Relaxed structures: I4/mmm In(110) on P4/nmm ZrSiSe(001)

5 cells of In(110) on 4 of ZrSiSe(001), with [1-13] along [100]; the film is strained by −2.4% and −3.3% in the plane and +6.2% along its normal. The learned potential PET-MAD placed the film on the substrate, for up to three pairs of terminations. DFT then relaxed up to 6 Å on each side of the interface, with the rest of the substrate held and the rest of the film rigid, and the same atoms of each slab alone.

The interface (In25Se16Si16Zr16), relaxed in r2SCAN+rVV10:
73
Lattice="7.2191 0 0 0 7.2191 0 0 0 40.96" pbc="T T F"
Se 1.802 0.002 6.612
Se 5.412 0.002 6.612
Se 1.802 3.612 6.612
Se 5.412 3.612 6.612
Zr 3.607 1.806 7.742
Zr 7.217 1.806 7.742
Zr 3.607 5.416 7.742
Zr 7.217 5.416 7.742
Si 3.607 0.001 9.886
Si 7.217 0.001 9.886
Si 1.801 1.804 9.887
Si 5.41 1.804 9.887
Si 3.607 3.61 9.886
Si 7.217 3.61 9.886
Si 1.801 5.413 9.887
Si 5.41 5.413 9.887
Zr 1.805 0 12.038
Zr 5.414 0 12.038
Zr 1.805 3.61 12.038
Zr 5.414 3.61 12.038
Se 0 1.805 13.072
Se 3.61 1.805 13.072
Se 0 5.414 13.072
Se 3.61 5.414 13.072
Se 1.805 0 15.236
Se 5.414 0 15.236
Se 1.805 3.61 15.236
Se 5.414 3.61 15.236
Zr 0 1.805 16.27
Zr 3.61 1.805 16.27
Zr 0 5.414 16.27
Zr 3.61 5.414 16.27
Si 3.606 0 18.431
Si 7.216 0 18.428
Si 1.804 1.803 18.43
Si 5.413 1.808 18.43
Si 0.002 3.61 18.432
Si 3.611 3.609 18.434
Si 1.805 5.41 18.433
Si 5.415 5.415 18.432
Zr 1.792 0.002 20.563
Zr 5.416 0.012 20.561
Zr 1.802 3.597 20.572
Zr 5.426 3.607 20.57
Se 3.609 5.418 21.643
Se 0.001 1.802 21.689
Se 3.609 1.801 21.684
Se 7.216 5.416 21.685
In 5.29 2.632 24.515
In 1.029 3.944 24.526
In 6.649 6.914 24.511
In 2.365 1.024 24.557
In 3.835 5.45 24.551
In 0.219 1.826 27.026
In 4.558 0.387 27.124
In 3.113 3.259 27.09
In 6.005 4.707 27.071
In 1.646 6.14 27.098
In 2.378 1.119 29.739
In 5.265 2.563 29.739
In 0.934 4.006 29.739
In 3.821 5.45 29.739
In 6.709 6.894 29.739
In 4.544 0.39 32.176
In 0.212 1.834 32.176
In 3.1 3.277 32.176
In 5.987 4.721 32.176
In 1.656 6.165 32.176
In 2.378 1.117 34.619
In 5.266 2.561 34.619
In 0.934 4.004 34.619
In 3.822 5.448 34.619
In 6.71 6.892 34.619

The strained slab of I4/mmm In(110) alone (In25), relaxed in r2SCAN+rVV10:
25
Lattice="7.2191 0 0 0 7.2191 0 0 0 23.04" pbc="T T F"
In 2.379 1.111 6.409
In 5.266 2.555 6.409
In 0.935 3.998 6.409
In 3.823 5.442 6.409
In 6.71 6.886 6.409
In 4.545 0.388 8.921
In 0.213 1.832 8.921
In 3.101 3.276 8.921
In 5.989 4.72 8.921
In 1.657 6.163 8.921
In 2.38 1.113 11.519
In 5.267 2.557 11.519
In 0.936 4.001 11.519
In 3.824 5.444 11.519
In 6.711 6.888 11.519
In 4.546 0.384 13.956
In 0.214 1.828 13.956
In 3.102 3.272 13.956
In 5.99 4.715 13.956
In 1.658 6.159 13.956
In 2.38 1.111 16.399
In 5.268 2.555 16.399
In 0.936 3.999 16.399
In 3.824 5.442 16.399
In 6.712 6.886 16.399
